Relaxed structures from a DFT study of interstitial H in amorphous In-Ga-Zn oxide (In:Ga:Zn = 3:1:2)

They can include metastable forms and reference structures, such as a clean host or a free molecule. Learned potentials proposed many of the starting structures, and made any amorphous part.

A periodic cell (Ga12HIn36O96Zn24, charge -1), relaxed in HSE06:
169
Lattice="13.0138 0 0 0 13.0138 0 0 0 13.0138" pbc="T T T"
O 2.17 0.745 0.041
O 12.2 2.808 0.031
Zn 7.338 7.493 0.023
O 10.753 0.063 0.337
O 3.387 3.141 0.37
In 5.374 4.215 0.434
In 8.655 4.291 0.402
O 7.571 12.931 0.432
O 4.7 9.661 0.511
O 4.645 12.908 0.538
O 1.969 8.12 0.611
Zn 10.192 9.063 0.715
In 1.388 10.059 0.959
Zn 12.027 11.887 1.223
Ga 9.228 12.597 1.176
O 6.975 3.103 1.277
In 1.099 6.391 1.338
O 12.421 5.113 1.397
O 9.551 10.766 1.366
Zn 10.786 6.144 1.535
Zn 2.858 12.951 1.665
Ga 12.367 3.278 1.802
O 4.655 7.213 1.829
O 7.399 8.334 1.773
Zn 6.156 12.729 1.81
O 9.099 5.288 2.24
O 12.582 10.148 2.155
In 2.749 3.261 2.337
O 10.328 7.85 2.331
In 5.46 9.071 2.276
O 2.605 11.131 2.285
O 2.386 5.301 2.549
Zn 8.216 10.096 2.479
O 0.814 2.653 2.635
O 4.808 4.322 2.565
O 6.453 10.98 2.725
O 10.856 2.841 2.751
O 12.607 12.916 2.793
O 9.231 0.212 2.918
O 3.165 1.277 3.044
O 0.367 7.065 3.186
O 6.14 0.914 3.321
In 6.267 3.055 3.304
Ga 4.688 6.081 3.253
In 8.344 7.207 3.27
In 12.076 8.594 3.451
In 11.052 0.967 3.656
Zn 1.123 1.069 3.8
In 9.673 4.112 3.926
O 6.384 6.431 4.03
O 4.61 9.332 4.148
Zn 12.858 11.408 4.079
O 8.2 9.245 4.254
In 2.854 10.671 4.323
O 7.993 2.996 4.369
In 7.993 0.771 4.516
In 1.62 6.007 4.45
O 0.778 9.665 4.516
O 3.652 6.533 4.726
In 4.457 0.834 4.764
In 6.348 10.635 4.835
O 1.555 12.272 4.828
O 8.942 5.963 4.854
O 12.594 1.46 5.122
O 4.958 2.905 5.111
O 11.351 4.658 5.133
O 11.154 11.617 5.093
O 10.976 8.378 5.21
O 1.431 4.16 5.281
O 4.524 11.782 5.301
O 9.825 1.385 5.501
In 9.678 10.195 5.485
O 8.028 11.728 5.481
O 2.641 1.536 5.73
Zn 7.129 5.805 5.687
Zn 3.143 3.42 5.833
In 4.373 8.111 5.901
O 6.457 0.779 6.018
In 10.568 6.41 5.992
In 12.692 3.328 6.066
O 1.068 7.198 6.186
Ga 1.025 9.051 6.203
O 2.848 9.614 6.314
Ga 1.709 0.154 6.463
In 11.249 0.186 6.584
O 6.031 9.456 6.582
In 6.07 2.534 7.016
O 6.612 4.507 7.037
Zn 9.641 2.603 7.141
O 7.656 6.9 7.259
O 9.231 9.348 7.339
O 0.124 12.753 7.325
In 7.707 12.687 7.418
O 3.511 4.324 7.459
O 9.686 4.511 7.531
Ga 7.486 8.678 7.514
In 4.317 11.151 7.468
O 12.889 9.487 7.556
O 11.588 2.135 7.674
Ga 0.374 6.485 7.707
O 2.922 12.638 7.736
O 0.058 4.65 7.817
O 11.555 6.864 7.763
O 4.54 7.247 7.755
O 9.727 12.331 7.768
Zn 4.997 5.401 7.899
O 8.028 1.786 7.992
Zn 11.03 8.789 8.087
O 6.011 12.004 8.398
O 1.335 2.18 8.644
In 7.937 5.265 8.601
In 0.254 11.209 8.611
O 4.954 1.98 8.68
In 1.97 4.191 8.764
Zn 2.997 1.173 8.993
In 11.1 4.98 9.04
O 1.659 6.505 9.047
Zn 3.221 7.711 9.012
O 3.783 9.875 9.078
Ga 12.602 2.004 9.297
O 7.136 9.002 9.302
O 6.002 5.005 9.618
Zn 10.127 12.315 9.686
Zn 5.456 0.298 9.784
Ga 8.367 1.953 9.878
O 9.375 5.907 9.907
O 11.697 11.236 9.877
H 8.147 3.514 10.011
O 10.623 8.728 9.986
O 1.676 11.54 9.972
O 10.002 1.18 10.123
Zn 4.986 3.289 10.145
O 11.877 3.455 10.259
In 5.396 9.348 10.35
O 3.093 3.761 10.395
In 8.755 9.437 10.449
O 12.136 6.141 10.572
O 0.834 8.956 10.551
Ga 2.426 9.941 10.599
O 3.722 0.623 10.747
O 7.127 0.838 10.691
O 12.697 0.861 10.75
Zn 0.851 7.053 10.87
O 3.425 8.289 10.907
O 8.927 11.359 10.901
Zn 5.893 6.024 11.185
In 12.117 9.841 11.302
O 5.668 11.182 11.322
In 10.383 7.058 11.353
Zn 7.374 12.127 11.615
In 1.206 12.717 11.605
O 5.929 7.872 11.73
In 10.939 1.585 11.936
O 5.442 2.58 11.986
Zn 2.721 4.525 12.065
In 12.266 4.621 12.073
O 8.89 8.332 12.229
O 2.694 10.848 12.247
O 1.162 5.639 12.302
Ga 3.829 1.481 12.404
O 9.039 2.545 12.414
O 4.283 5.678 12.381
Zn 7.215 1.782 12.629
O 11.628 8.37 12.648
O 10.341 5.448 12.723
O 0.077 11.221 12.696
Ga 4.433 11.267 12.695
O 7.064 5.517 12.791
In 3.951 7.724 12.893

A periodic cell (Ga12HIn36O96Zn24, charge -1), relaxed in r2SCAN:
169
Lattice="13.0138 0 0 0 13.0138 0 0 0 13.0138" pbc="T T T"
O 12.25 2.815 0.041
O 2.13 0.763 0.128
In 8.537 4.428 0.278
O 10.757 0.086 0.424
O 3.31 3.221 0.389
In 5.31 4.299 0.451
O 4.729 9.652 0.505
O 7.571 12.972 0.508
O 4.647 12.893 0.594
O 1.959 8.164 0.663
Zn 10.064 9.021 0.672
In 1.366 10.084 0.993
O 6.923 3.142 1.279
In 1.085 6.412 1.33
Zn 12.04 11.873 1.251
Ga 9.212 12.595 1.267
O 12.399 5.12 1.386
O 9.584 10.762 1.421
Zn 10.749 6.128 1.511
O 7.354 8.352 1.679
Zn 2.858 12.929 1.694
Ga 12.366 3.302 1.82
O 4.612 7.17 1.786
Zn 6.153 12.713 1.902
O 9.051 5.253 2.166
O 12.564 10.17 2.194
O 10.272 7.836 2.293
In 5.414 9.023 2.301
O 2.624 11.125 2.309
In 2.722 3.301 2.374
Zn 8.166 10.091 2.432
O 4.78 4.285 2.638
O 2.404 5.36 2.576
O 0.79 2.698 2.715
O 10.817 2.815 2.665
O 6.411 10.945 2.755
O 12.656 12.923 2.808
O 9.198 0.172 3.02
O 3.187 1.293 3.016
O 0.336 7.085 3.166
In 8.295 7.172 3.174
In 6.246 2.976 3.329
Ga 4.597 6.077 3.256
In 12.003 8.57 3.45
O 6.159 0.819 3.51
In 11.058 0.973 3.621
Zn 1.149 1.084 3.84
In 9.662 4.059 3.91
O 6.294 6.538 4.044
Zn 12.866 11.395 4.09
O 8.171 9.216 4.194
O 4.562 9.312 4.183
O 7.952 2.985 4.396
In 2.838 10.648 4.352
In 1.557 6.042 4.467
O 0.795 9.652 4.518
O 8.887 5.898 4.729
In 4.33 0.776 4.764
In 8.053 0.774 4.751
O 3.613 6.502 4.776
In 6.358 10.56 4.872
O 1.549 12.248 4.905
O 11.38 4.737 5.019
O 12.632 1.463 5.139
O 11.155 11.634 5.104
O 4.97 2.751 5.226
O 10.913 8.334 5.214
O 1.453 4.203 5.342
O 9.925 1.568 5.438
In 9.696 10.137 5.385
O 4.55 11.772 5.369
O 2.495 1.568 5.616
Zn 7.136 5.814 5.627
O 8.022 11.644 5.608
Zn 3.136 3.405 5.833
In 4.431 8.046 5.923
In 12.63 3.389 6.028
In 10.354 6.315 6.113
O 1.064 7.238 6.199
Ga 0.99 9.08 6.228
O 2.85 9.608 6.389
Ga 1.621 0.231 6.519
In 11.316 0.274 6.506
O 6.886 0.849 6.531
O 6.168 9.243 6.545
O 6.589 4.559 6.971
In 6.006 2.573 7.167
O 8.097 6.811 7.158
O 9.278 9.503 7.341
Zn 9.642 2.414 7.426
O 9.859 4.495 7.405
O 0.089 12.757 7.438
O 3.676 4.118 7.518
Ga 7.658 8.554 7.49
O 12.79 9.557 7.5
In 4.035 11.097 7.513
O 9.624 0.137 7.735
O 11.658 2.183 7.708
Ga 0.337 6.5 7.692
In 7.672 12.238 7.671
O 2.951 12.8 7.702
O 0.059 4.653 7.789
O 11.534 6.881 7.781
O 4.592 7.196 7.802
Zn 5.036 5.373 7.933
Zn 11.009 8.776 8.055
O 1.432 2.194 8.501
In 8.034 5.021 8.537
O 5.763 11.647 8.546
O 8.114 2.788 8.703
In 2.005 4.231 8.718
In 0.13 11.167 8.729
O 5.011 1.843 8.849
Zn 3.065 1.259 9.03
In 11.187 4.903 9.027
O 1.676 6.44 8.983
Zn 3.308 7.598 9.105
Ga 12.756 1.991 9.232
O 3.732 9.684 9.177
O 7.299 8.765 9.293
Zn 10.094 12.468 9.496
O 6.048 4.924 9.636
O 8.354 11.532 9.567
Zn 5.414 0.118 9.944
O 9.399 5.646 9.949
O 1.767 11.46 9.852
O 10.589 8.764 9.968
O 11.518 11.315 9.969
In 5.625 9.658 10.052
Zn 4.997 3.281 10.2
Ga 8.422 2.013 10.346
O 12.024 3.392 10.278
O 10.03 1.131 10.407
O 3.071 3.692 10.39
O 0.63 9.054 10.375
In 8.808 9.686 10.43
O 12.157 6.167 10.547
O 12.941 0.783 10.645
Ga 2.344 9.812 10.588
O 3.567 0.57 10.841
O 7.093 0.778 10.793
Zn 0.923 7.115 10.835
O 2.893 7.983 10.967
Zn 5.83 6.12 11.073
In 10.322 7.046 11.257
O 5.697 11.331 11.315
In 12.038 9.87 11.379
O 5.724 8.019 11.515
In 1.504 12.655 11.535
Zn 7.583 12.081 11.56
In 11.356 1.383 11.923
O 5.342 2.567 12.038
O 8.567 2.808 12.018
Zn 2.679 4.558 12.012
H 8.703 10.931 11.971
In 12.27 4.652 12.063
O 8.832 8.335 12.134
O 2.732 10.801 12.2
O 1.148 5.665 12.315
O 4.251 5.702 12.301
Ga 3.754 1.537 12.472
O 10.324 5.45 12.687
O 11.559 8.349 12.664
O 0.109 11.265 12.685
Ga 4.477 11.26 12.709
Zn 7.027 1.743 12.768
O 6.939 5.665 12.752
In 3.899 7.763 12.821
Zn 7.178 7.67 12.867

A periodic cell (Ga12HIn36O96Zn24, charge -1), relaxed in HSE06:
169
Lattice="13.0138 0 0 0 13.0138 0 0 0 13.0138" pbc="T T T"
O 12.201 2.84 0.028
O 2.147 0.746 0.103
In 8.529 4.429 0.293
O 10.766 0.072 0.438
O 3.311 3.201 0.389
In 5.3 4.276 0.462
O 4.717 9.642 0.513
O 7.579 12.972 0.507
O 4.655 12.871 0.594
O 1.946 8.15 0.66
Zn 10.045 9.026 0.664
In 1.365 10.067 1
O 6.903 3.139 1.285
In 1.077 6.401 1.333
Zn 12.039 11.847 1.268
Ga 9.213 12.593 1.268
O 12.384 5.135 1.379
O 9.565 10.763 1.421
Zn 10.729 6.135 1.497
O 7.348 8.344 1.706
Zn 2.873 12.917 1.677
Ga 12.351 3.32 1.806
O 4.606 7.186 1.808
Zn 6.167 12.705 1.903
O 9.044 5.256 2.173
O 12.574 10.145 2.205
O 10.27 7.84 2.293
In 5.411 9.033 2.304
O 2.608 11.117 2.308
In 2.701 3.294 2.355
Zn 8.163 10.085 2.449
O 4.775 4.284 2.643
O 2.375 5.333 2.56
O 0.777 2.675 2.659
O 10.814 2.834 2.666
O 6.41 10.94 2.771
O 12.617 12.908 2.831
O 9.201 0.18 3.017
O 3.158 1.292 3.007
O 0.353 7.083 3.173
In 8.304 7.18 3.194
In 6.24 2.971 3.324
Ga 4.645 6.079 3.261
In 12.01 8.552 3.446
O 6.152 0.825 3.508
In 11.048 1.001 3.61
Zn 1.119 1.08 3.821
In 9.652 4.069 3.903
O 6.33 6.503 4.039
Zn 12.849 11.386 4.113
O 8.182 9.217 4.207
O 4.562 9.326 4.182
In 2.836 10.649 4.347
O 7.956 2.985 4.361
In 1.588 6.043 4.456
O 0.81 9.656 4.532
In 4.306 0.776 4.728
In 8.061 0.784 4.742
O 8.911 5.914 4.744
O 3.631 6.524 4.752
In 6.353 10.572 4.881
O 1.553 12.248 4.882
O 11.374 4.711 5.011
O 12.626 1.477 5.129
O 11.149 11.596 5.146
O 4.958 2.731 5.213
O 10.925 8.319 5.198
O 1.443 4.199 5.301
O 9.932 1.553 5.419
In 9.692 10.116 5.401
O 4.543 11.79 5.355
O 2.509 1.551 5.634
Zn 7.156 5.808 5.647
O 8.008 11.646 5.619
Zn 3.112 3.394 5.845
In 4.412 8.066 5.922
In 12.637 3.39 6.023
In 10.409 6.295 6.089
O 1.094 7.237 6.197
Ga 1.008 9.079 6.234
O 2.864 9.623 6.392
Ga 1.626 0.203 6.498
In 11.313 0.279 6.488
O 6.969 0.906 6.543
O 6.15 9.252 6.536
O 6.591 4.528 6.977
In 5.977 2.569 7.128
O 8.005 6.802 7.194
O 9.271 9.454 7.329
O 9.874 4.526 7.404
O 0.084 12.748 7.398
Zn 9.662 2.415 7.458
O 3.648 4.16 7.501
Ga 7.626 8.554 7.499
O 12.825 9.547 7.525
In 4.067 11.105 7.518
O 9.653 0.149 7.742
O 11.676 2.184 7.701
Ga 0.357 6.496 7.68
In 7.692 12.27 7.667
O 2.911 12.753 7.715
O 0.076 4.656 7.774
O 11.558 6.881 7.757
O 4.562 7.195 7.78
Zn 5.048 5.378 7.926
Zn 11.017 8.767 8.061
O 1.435 2.211 8.53
In 8.038 5.019 8.54
O 5.774 11.738 8.497
In 2.008 4.237 8.723
In 0.136 11.191 8.703
O 4.996 1.871 8.812
O 8.184 2.821 8.755
Zn 3.057 1.239 9.01
In 11.185 4.935 9.022
O 1.666 6.441 8.992
Zn 3.289 7.604 9.091
Ga 12.756 2.021 9.242
O 3.751 9.707 9.186
O 7.272 8.814 9.297
O 8.373 11.538 9.544
Zn 10.108 12.472 9.505
O 6.046 4.934 9.634
Zn 5.431 0.149 9.909
O 9.403 5.682 9.928
O 1.732 11.439 9.875
O 10.575 8.783 9.967
O 11.55 11.321 9.962
In 5.591 9.583 10.128
Zn 4.988 3.288 10.186
O 12.025 3.428 10.256
Ga 8.448 2.02 10.378
O 3.075 3.733 10.388
O 0.649 9.024 10.422
In 8.799 9.697 10.418
O 10.039 1.115 10.462
O 12.135 6.178 10.554
Ga 2.348 9.804 10.6
O 12.955 0.809 10.66
O 3.583 0.571 10.82
O 7.099 0.792 10.787
Zn 0.92 7.101 10.848
O 2.941 7.995 10.968
Zn 5.828 6.084 11.109
In 10.308 7.064 11.251
O 5.708 11.285 11.316
In 12.052 9.874 11.361
Zn 7.572 12.082 11.54
In 1.498 12.639 11.537
O 5.726 7.984 11.55
In 11.381 1.35 11.949
H 8.733 10.934 11.944
O 5.333 2.566 12.033
O 8.558 2.818 12.044
Zn 2.676 4.557 12.027
In 12.239 4.664 12.051
O 8.815 8.338 12.12
O 2.741 10.8 12.198
O 1.127 5.65 12.32
O 4.247 5.693 12.345
Ga 3.754 1.531 12.448
O 11.532 8.38 12.641
O 10.3 5.463 12.678
O 0.119 11.249 12.698
Ga 4.482 11.247 12.704
Zn 7.024 1.744 12.766
O 6.932 5.647 12.777
In 3.894 7.751 12.843
Zn 7.189 7.652 12.893
